Relaxed structures: Fm-3m Pt(111) on Fm-3m CeO2(111)

7 cells of Pt(111) on 4 of CeO2(111), with [3-1-2] along [10-1]; the film is strained by +4.2% and +4.2% in the plane and −4.7% along its normal. The learned potential PET-MAD placed the film on the substrate, for up to three pairs of terminations. DFT then relaxed up to 6 Å on each side of the interface, with the rest of the substrate held and the rest of the film rigid, and the same atoms of each slab alone.

The interface (Ce24O48Pt42), relaxed in r2SCAN+rVV10:
114
Lattice="7.6681 0 0 -3.8341 6.6408 0 0 0 43.2" pbc="T T F"
O 0.004 0.002 6.6
O 3.838 0.002 6.6
O -1.913 3.322 6.6
O 1.921 3.322 6.6
Ce 1.919 1.106 7.354
Ce 5.753 1.106 7.354
Ce 0.002 4.427 7.354
Ce 3.836 4.427 7.354
O 0.002 2.215 8.153
O 3.836 2.215 8.153
O -1.915 5.535 8.153
O 1.919 5.535 8.153
O 1.918 1.107 9.674
O 5.752 1.107 9.674
O 0.001 4.428 9.674
O 3.835 4.428 9.674
Ce -0.002 2.216 10.47
Ce 3.832 2.216 10.47
Ce -1.919 5.536 10.47
Ce 1.915 5.536 10.47
O 0 0 11.244
O 3.834 0 11.244
O -1.917 3.32 11.244
O 1.917 3.32 11.244
O 0 2.214 12.807
O 3.834 2.214 12.807
O -1.917 5.534 12.807
O 1.917 5.534 12.807
Ce 0 0 13.589
Ce 3.834 0 13.589
Ce -1.917 3.32 13.589
Ce 1.917 3.32 13.589
O 1.917 1.107 14.372
O 5.751 1.107 14.372
O 0 4.427 14.372
O 3.834 4.427 14.372
O 0 0 15.937
O 3.834 0 15.937
O -1.917 3.32 15.937
O 1.917 3.32 15.937
Ce 1.917 1.107 16.72
Ce 5.751 1.107 16.72
Ce 0 4.427 16.72
Ce 3.834 4.427 16.72
O 0 2.214 17.503
O 3.834 2.214 17.503
O -1.917 5.534 17.503
O 1.917 5.534 17.503
O 1.917 1.108 19.069
O 5.748 1.106 19.079
O 0.002 4.43 19.077
O 3.835 4.425 19.067
Ce -0.003 2.213 19.843
Ce 3.842 2.212 19.849
Ce 1.911 5.539 19.843
Ce -1.915 5.532 19.851
O 1.937 3.317 20.631
O -3.822 6.623 20.636
O 3.809 0.009 20.665
O -1.925 3.334 20.654
O -0.01 2.209 22.148
O 3.886 2.204 22.231
O -1.917 5.525 22.247
O 1.877 5.559 22.165
Ce 1.9 3.328 22.913
Ce -3.809 6.634 22.94
Ce 3.85 -0.001 23.012
Ce 5.738 3.309 23
O 5.905 1.075 23.818
O 1.924 1.19 23.761
O -0.003 4.352 23.755
O 3.671 4.468 23.802
Pt 6.734 0.94 25.749
Pt 1.939 1.737 25.747
Pt -0.043 3.854 25.737
Pt 2.804 4.682 25.731
Pt 4.803 2.838 25.947
Pt -2.252 5.631 25.909
Pt 4.145 0.022 25.957
Pt 0.344 2.186 27.894
Pt 1.084 4.99 27.949
Pt 3.06 3.063 27.991
Pt -1.693 4.088 28.047
Pt 3.651 6.05 27.982
Pt 2.542 0.309 28.097
Pt 5.299 1.258 28.109
Pt 1.473 3.423 30.146
Pt 4.23 4.404 30.108
Pt 0.897 0.622 30.168
Pt 3.659 1.577 30.194
Pt -1.22 2.52 30.173
Pt -0.643 5.35 30.151
Pt 2.038 6.275 30.168
Pt 6.966 0.923 32.294
Pt 2.037 1.872 32.294
Pt 4.775 2.82 32.294
Pt -0.154 3.769 32.294
Pt 2.584 4.718 32.294
Pt -2.345 5.666 32.294
Pt 0.393 6.615 32.294
Pt 2.583 0.292 34.434
Pt 5.322 1.241 34.434
Pt 0.392 2.19 34.434
Pt 3.131 3.138 34.434
Pt -1.799 4.087 34.434
Pt 0.94 5.036 34.434
Pt 3.679 5.984 34.434
Pt 0.938 0.611 36.607
Pt 3.677 1.559 36.607
Pt -1.253 2.508 36.607
Pt 1.486 3.457 36.607
Pt 4.224 4.405 36.607
Pt -0.705 5.354 36.607
Pt 2.034 6.303 36.607

The strained slab of Fm-3m Pt(111) alone (Pt42), relaxed in r2SCAN+rVV10:
42
Lattice="7.6681 0 0 -3.8341 6.6408 0 0 0 24" pbc="T T F"
Pt 6.97 0.92 6.64
Pt 2.042 1.867 6.64
Pt 4.779 2.818 6.64
Pt -0.149 3.762 6.64
Pt 2.591 4.715 6.64
Pt -2.339 5.662 6.64
Pt 0.398 6.613 6.64
Pt 2.589 0.287 8.818
Pt 5.327 1.236 8.818
Pt 0.398 2.184 8.818
Pt 3.136 3.134 8.818
Pt -1.793 4.081 8.818
Pt 0.945 5.03 8.816
Pt 3.684 5.979 8.817
Pt 0.944 0.602 10.943
Pt 3.682 1.552 10.943
Pt -1.247 2.5 10.943
Pt 1.492 3.449 10.943
Pt 4.231 4.397 10.943
Pt -0.699 5.346 10.943
Pt 2.039 6.294 10.943
Pt 6.969 0.917 13.073
Pt 2.04 1.866 13.073
Pt 4.778 2.815 13.073
Pt -0.151 3.764 13.073
Pt 2.587 4.712 13.073
Pt -2.342 5.661 13.073
Pt 0.396 6.609 13.073
Pt 2.586 0.287 15.213
Pt 5.325 1.235 15.213
Pt 0.396 2.184 15.213
Pt 3.134 3.133 15.213
Pt -1.795 4.081 15.213
Pt 0.943 5.03 15.213
Pt 3.682 5.979 15.213
Pt 0.941 0.605 17.386
Pt 3.68 1.554 17.386
Pt -1.25 2.502 17.386
Pt 1.489 3.451 17.386
Pt 4.228 4.4 17.386
Pt -0.702 5.349 17.386
Pt 2.037 6.297 17.386
